Relaxed crystal structures

Cr2V4O13 (P21/c), relaxed in r2SCAN+U:
{"group": "P2_1/c", "cell": {"a": 8.292, "b": 9.323, "c": 14.516, "beta": 102.6}, "sites": [["Cr", "4e", 0.1896, 0.0012, 0.0156], ["Cr", "4e", 0.3127, 0.5012, 0.9921], ["V", "4e", 0.0347, 0.2106, 0.5936], ["V", "4e", 0.2464, 0.2231, 0.8293], ["V", "4e", 0.3585, 0.7388, 0.6746], ["V", "4e", 0.4575, 0.7067, 0.4081], ["O", "4e", 0.0067, 0.1144, 0.0472], ["O", "4e", 0.1131, 0.2244, 0.7171], ["O", "4e", 0.1501, 0.634, 0.9261], ["O", "4e", 0.1585, 0.1159, 0.5414], ["O", "4e", 0.1772, 0.1123, 0.9007], ["O", "4e", 0.2164, 0.6172, 0.6292], ["O", "4e", 0.2743, 0.1146, 0.3769], ["O", "4e", 0.3444, 0.6169, 0.1068], ["O", "4e", 0.3551, 0.616, 0.4751], ["O", "4e", 0.3423, 0.7103, 0.2895], ["O", "4e", 0.3574, 0.1325, 0.0855], ["O", "4e", 0.4436, 0.1615, 0.8168], ["O", "4e", 0.4897, 0.6163, 0.9514]]}
